Relaxed structures: ZrRu6P4

One point defect at a time was put into ZrRu6P4: P vacancy (6-fold site); P-on-Ru antisite (4-fold site). The perfect cell has 33 atoms. Its lattice was held, and the atoms relaxed.

A neutral P vacancy (6-fold site) in ZrRu6P4 (P-6m2), 33-atom cell, relaxed in r2SCAN:
32
Lattice="3.4202 -5.924 3.7082 3.4202 5.924 3.7082 -6.8404 0 3.7082" pbc="T T T"
Ru -1.38 -3.153 3.708
Ru 1.358 -3.161 3.713
P -3.434 -1.967 3.708
Zr -6.796 -0.026 3.708
Zr -0.002 0.05 3.719
Ru -3.47 0.407 3.686
Ru 2.035 2.698 3.738
Ru -2.034 2.752 3.694
P 0.008 3.939 3.709
P -1.493 -4.803 5.54
Ru 3.458 -3.619 5.538
P -0.025 -2.184 5.535
Ru -1.965 -0.986 5.545
Ru -1.41 4.754 5.548
P 1.503 -4.825 5.569
Ru -3.409 -3.549 5.568
Ru -4.822 -1.156 5.577
Ru 2.017 -1.165 5.562
Ru 4.863 -1.185 5.587
P -4.81 1.125 5.556
P 1.879 1.114 5.59
P 4.93 1.111 5.555
Ru -0.129 2.195 5.58
P -3.379 3.603 5.569
P 3.413 3.694 5.585
Ru 1.369 4.727 5.557
Ru -1.319 -3.112 7.387
P -3.408 -1.976 7.416
Zr -0.044 -0.023 7.406
Ru -3.4 0.385 7.431
Ru 3.417 0.405 7.412
Ru -2.088 2.802 7.439

A neutral P vacancy (6-fold site) in ZrRu6P4 (P-6m2), 33-atom cell, relaxed in PBEsol:
32
Lattice="3.3992 -5.8876 3.698 3.3992 5.8876 3.698 -6.7984 0 3.698" pbc="T T T"
Ru -1.368 -3.135 3.698
Ru 1.355 -3.143 3.701
P -3.409 -1.957 3.698
Zr -6.771 -0.016 3.698
Zr 0.006 0.033 3.698
Ru -3.437 0.403 3.686
Ru 3.407 0.391 3.707
Ru -2.034 2.741 3.689
Ru 2.027 2.703 3.724
P 0.001 3.912 3.703
P -1.466 -4.765 5.532
Ru 3.43 -3.59 5.531
Ru -3.388 -3.527 5.548
P -0.024 -2.191 5.527
Ru 2.008 -1.16 5.547
Ru -1.959 -0.991 5.533
P -4.772 1.13 5.543
P 4.883 1.115 5.534
Ru -1.399 4.726 5.539
Ru 1.36 4.698 5.546
P 1.476 -4.786 5.56
Ru -4.792 -1.152 5.555
Ru 4.824 -1.176 5.563
P 1.886 1.116 5.567
Ru -0.121 2.192 5.561
P -3.365 3.567 5.551
P 3.393 3.652 5.562
Ru -1.328 -3.107 7.37
P -3.387 -1.957 7.391
Zr -0.025 -0.021 7.396
Ru 3.399 0.399 7.393
Ru -2.067 2.775 7.408

A neutral P-on-Ru antisite (4-fold site) in ZrRu6P4 (P-6m2), 33-atom cell, relaxed in r2SCAN:
33
Lattice="3.4202 -5.924 3.7082 3.4202 5.924 3.7082 -6.8404 0 3.7082" pbc="T T T"
Ru -1.463 -3.105 3.708
Ru 1.318 -3.09 3.75
P -3.477 -1.942 3.708
Zr -0.046 -0.138 3.742
Zr -6.823 -0.01 3.708
Ru 2.157 2.795 3.698
P 0.168 3.99 3.674
Ru -3.237 0.419 3.784
Ru 3.095 0.185 3.996
Ru -0.02 2.362 5.426
P -0.234 -2.412 5.528
Ru -4.824 -1.188 5.543
Ru 4.888 -1.217 5.528
P 4.947 1.051 5.549
P -3.361 3.671 5.503
P 3.448 3.686 5.517
Ru 1.424 4.781 5.544
P -1.468 -4.829 5.608
P 1.563 -4.809 5.575
Ru -3.428 -3.624 5.581
Ru 3.497 -3.625 5.597
P 1.709 -0.987 5.562
P -4.86 1.075 5.622
P -1.889 1.09 5.562
P 1.971 1.409 5.597
Ru -1.384 4.772 5.581
Ru -2.055 -1.164 5.699
Ru 1.387 -2.773 7.129
Ru -1.982 2.594 7.341
Ru -1.342 -3.265 7.427
Zr 0.097 0.109 7.383
Ru 3.335 0.404 7.375
P -3.372 -2.141 7.451

A neutral P-on-Ru antisite (4-fold site) in ZrRu6P4 (P-6m2), 33-atom cell, relaxed in PBEsol:
33
Lattice="3.3992 -5.8876 3.698 3.3992 5.8876 3.698 -6.7984 0 3.698" pbc="T T T"
Zr 3.335 -5.851 3.698
Ru -1.4 -3.117 3.698
Ru 1.336 -3.09 3.695
P -3.415 -1.953 3.698
Zr 0.099 -0.11 3.749
Ru 3.212 0.343 3.738
Ru -3.293 0.414 3.732
Ru 2.086 2.833 3.671
P 0.07 3.934 3.787
Ru -3.404 -3.609 5.528
Ru -4.799 -1.159 5.489
P 2.017 -1.165 5.547
Ru 4.735 -1.16 5.508
P -1.94 1.12 5.547
P 4.865 1.09 5.511
P 2.028 1.317 5.539
Ru 0.006 2.293 5.497
P -3.412 3.671 5.537
P 3.422 3.654 5.513
P -1.453 -4.791 5.581
P 1.488 -4.758 5.583
Ru 3.372 -3.521 5.586
P -0.127 -2.415 5.555
Ru -1.983 -1.152 5.597
P -4.885 1.12 5.557
Ru -1.396 4.736 5.605
Ru 1.423 4.752 5.566
P -3.372 -2.028 7.307
Zr 0.145 -0.03 7.345
Ru -1.41 -3.223 7.423
Ru 1.309 -2.953 7.356
Ru 3.344 0.388 7.399
Ru -2.005 2.645 7.362
